Relaxed surfaces of TaCaN2 (R-3m)

Miller indices refer to the conventional cell with roughly a = 3.1 Å, c = 16.7 Å. A slab's termination, or an adsorbate's site, needn't be the most stable one. Unless it was free, the lattice is the bulk crystal's, which may come from another functional.

A (10-14) slab with NH3 added as an adsorbate (Ca8H3N17Ta8), relaxed in RPBE with the first 16 atoms held:
36
Lattice="6.3935 0 0 0 6.7194 0 0 0 22.1915" pbc="T T F"
Ca 1.598 1.799 6.232
Ca 4.795 1.799 6.232
N 0 3.807 6.296
N 3.197 3.807 6.296
N 0 6.65 6.421
N 3.197 6.65 6.421
Ta 1.598 5.199 6.612
Ta 4.795 5.199 6.612
N 1.598 5.212 8.572
N 4.795 5.212 8.572
N 1.598 1.55 8.678
N 4.795 1.55 8.678
Ca 0 3.296 8.716
Ca 3.197 3.296 8.716
Ta 0 0.106 8.781
Ta 3.197 0.106 8.781
Ta 1.594 1.408 10.911
Ta 4.8 1.408 10.911
Ca 1.592 4.948 10.985
Ca 4.802 4.948 10.985
N 0 6.694 11.021
N 3.197 6.687 11.013
N 0 3.023 11.114
N 3.197 3.026 11.118
Ta 0 3.017 13.072
Ta 3.197 3.049 13.077
N 1.595 1.585 13.26
N 4.799 1.585 13.26
N 1.605 4.417 13.397
N 4.789 4.417 13.397
Ca 3.197 6.451 13.446
Ca 0 6.42 13.599
N 0 6.175 16.254
H 0.814 5.611 16.519
H 5.579 5.611 16.519
H 0 0.27 16.874
